Relaxed structures from a DFT study of these cases:
- tetrakis(dimethylamido)hafnium adsorbed on a full inhibitor layer of bis(dimethylamino)dimethylsilane (bound by SiMe2(NMe2)2 → SiC6H17N2* + ½ H2; 1.2 per nm²) on bare Pt(111)
- the reaction Hf(NMe2)4 → C8H23HfN4* + H* (by C-H scission; Hf(NMe2)4 = tetrakis(dimethylamido)hafnium) at a full inhibitor layer of bis(dimethylamino)dimethylsilane (bound by SiMe2(NMe2)2 → SiC6H17N2* + ½ H2; 1.2 per nm²) on bare Pt(111)
- tetrakis(dimethylamido)hafnium adsorbed on a full inhibitor layer of bis(dimethylamino)dimethylsilane (bound by SiMe2(NMe2)2 → SiC6H17N2* + ½ H2; 1.2 per nm²), less one molecule per cell, on bare Pt(111)
- the reaction Hf(NMe2)4 → C8H23HfN4* + H* (by C-H scission; Hf(NMe2)4 = tetrakis(dimethylamido)hafnium) at a full inhibitor layer of bis(dimethylamino)dimethylsilane (bound by SiMe2(NMe2)2 → SiC6H17N2* + ½ H2; 1.2 per nm²), less one molecule per cell, on bare Pt(111)

They can include metastable forms and reference structures, such as a clean host or a free molecule. Learned potentials proposed many of the starting structures, and made any amorphous part.

A slab (C14H41HfN6Pt100Si), relaxed in r2SCAN+rVV10 with the first 50 atoms held:
163
Lattice="13.878 0 0 -6.939 12.0187 0 0 0 27.5" pbc="T T F"
Pt 0 1.602 6
Pt 2.776 1.602 6
Pt 5.551 1.602 6
Pt 8.327 1.602 6
Pt 11.102 1.602 6
Pt -1.388 4.006 6
Pt 1.388 4.006 6
Pt 4.163 4.006 6
Pt 6.939 4.006 6
Pt 9.715 4.006 6
Pt -2.776 6.41 6
Pt 0 6.41 6
Pt 2.776 6.41 6
Pt 5.551 6.41 6
Pt 8.327 6.41 6
Pt -4.163 8.814 6
Pt -1.388 8.814 6
Pt 1.388 8.814 6
Pt 4.163 8.814 6
Pt 6.939 8.814 6
Pt -5.551 11.217 6
Pt -2.776 11.217 6
Pt 0 11.217 6
Pt 2.776 11.217 6
Pt 5.551 11.217 6
Pt 1.388 0.801 8.266
Pt 4.163 0.801 8.266
Pt 6.939 0.801 8.266
Pt 9.715 0.801 8.266
Pt 12.49 0.801 8.266
Pt 0 3.205 8.266
Pt 2.776 3.205 8.266
Pt 5.551 3.205 8.266
Pt 8.327 3.205 8.266
Pt 11.102 3.205 8.266
Pt -1.388 5.609 8.266
Pt 1.388 5.609 8.266
Pt 4.163 5.609 8.266
Pt 6.939 5.609 8.266
Pt 9.715 5.609 8.266
Pt -2.776 8.012 8.266
Pt 0 8.012 8.266
Pt 2.776 8.012 8.266
Pt 5.551 8.012 8.266
Pt 8.327 8.012 8.266
Pt -4.163 10.416 8.266
Pt -1.388 10.416 8.266
Pt 1.388 10.416 8.266
Pt 4.163 10.416 8.266
Pt 6.939 10.416 8.266
Pt 2.777 0.013 10.538
Pt -1.365 2.397 10.509
Pt 4.165 2.39 10.498
Pt 6.981 2.389 10.535
Pt 9.722 2.384 10.53
Pt -2.727 4.798 10.519
Pt 0.025 4.79 10.523
Pt 5.532 4.79 10.488
Pt 8.345 4.809 10.485
Pt -4.15 7.212 10.504
Pt -1.372 7.216 10.5
Pt 1.407 7.209 10.478
Pt 4.166 7.188 10.487
Pt 6.95 7.205 10.494
Pt -2.766 9.614 10.51
Pt 0.01 9.642 10.538
Pt 2.791 9.629 10.534
Pt 5.578 9.607 10.496
Pt -6.907 12.013 10.534
Pt -1.346 12.017 10.506
Pt 4.157 11.99 10.536
Pt 1.391 2.395 10.563
Pt 2.734 4.76 10.589
Pt -5.525 9.65 10.569
Pt 1.413 12.015 10.639
Pt 5.544 1.639 12.746
Pt 11.174 1.589 12.744
Pt 6.95 4.037 12.749
Pt 9.742 4.038 12.746
Pt 0.051 6.416 12.746
Pt 1.412 8.761 12.742
Pt -2.737 11.249 12.727
Pt 0.005 1.543 12.85
Pt 4.192 4.009 12.814
Pt -2.758 6.376 12.81
Pt 2.818 6.4 12.791
Pt 5.569 6.393 12.789
Pt 8.328 6.398 12.787
Pt -4.172 8.805 12.82
Pt -1.334 8.814 12.806
Pt 4.221 8.764 12.765
Pt 6.96 8.777 12.782
Pt 5.599 11.177 12.767
Pt 2.807 1.617 12.885
Pt 8.392 1.624 12.932
Pt -1.347 4.027 12.864
Pt -0.015 11.223 12.947
Pt 1.394 3.986 12.996
Pt -5.481 11.214 13.003
Pt 2.81 11.156 12.966
H -2.736 8.011 13.687
C -0.786 3.985 14.835
N 0.649 3.826 14.972
C -0.197 11.325 15.002
H 4.346 1.73 15.133
N 8.491 1.723 15.127
N -5.351 11.346 15.12
H 10.603 1.913 15.21
H -1.318 3.089 15.155
H 7.433 3.54 15.246
H 3.199 8.928 15.244
H 1.464 9.261 15.203
N 2.736 10.986 15.178
H -3.243 11.553 15.182
Hf 1.231 1.634 15.326
H 6.419 2.099 15.272
H 9.711 3.429 15.293
H -1.151 4.884 15.339
H 7.702 9.393 15.258
H -1.051 11.957 15.26
H 11.416 0.188 15.391
H 0.936 5.875 15.432
H -3.821 9.887 15.377
H -0.412 10.327 15.396
H 6.548 10.729 15.423
H 4.714 10.469 15.534
C 9.715 2.386 15.628
C 7.349 2.521 15.637
C 2.418 9.594 15.617
C -4.03 10.936 15.621
Si 8.288 0.01 15.68
C 7.551 10.399 15.673
H 2.324 4.815 15.771
C 1.238 4.887 15.801
C 4.048 11.291 15.79
C 4.209 2.154 16.134
H 4.63 3.173 16.108
N 2.817 2.17 16.504
H 9.741 2.355 16.724
H 7.359 2.552 16.733
H 2.394 9.545 16.713
H -4.003 11.055 16.714
H 0.893 4.766 16.835
H 7.662 10.335 16.76
H 4.803 1.565 16.854
H 12.225 2.85 16.871
H 3.963 11.35 16.883
N -0.056 1.459 16.954
C -1.206 2.116 17.535
C 8.289 0.056 17.557
H 1.415 0.112 17.685
H 11.89 1.39 17.809
C 2.704 2.732 17.839
H 7.406 0.593 17.912
H 3.193 3.717 17.883
C 0.455 0.546 17.97
H 9.167 0.527 18.003
H 1.279 11.061 17.956
H 1.664 2.86 18.133
H 6.689 11.744 18.166
H -0.93 2.639 18.465
H 3.205 2.095 18.584
H 0.612 1.071 18.924
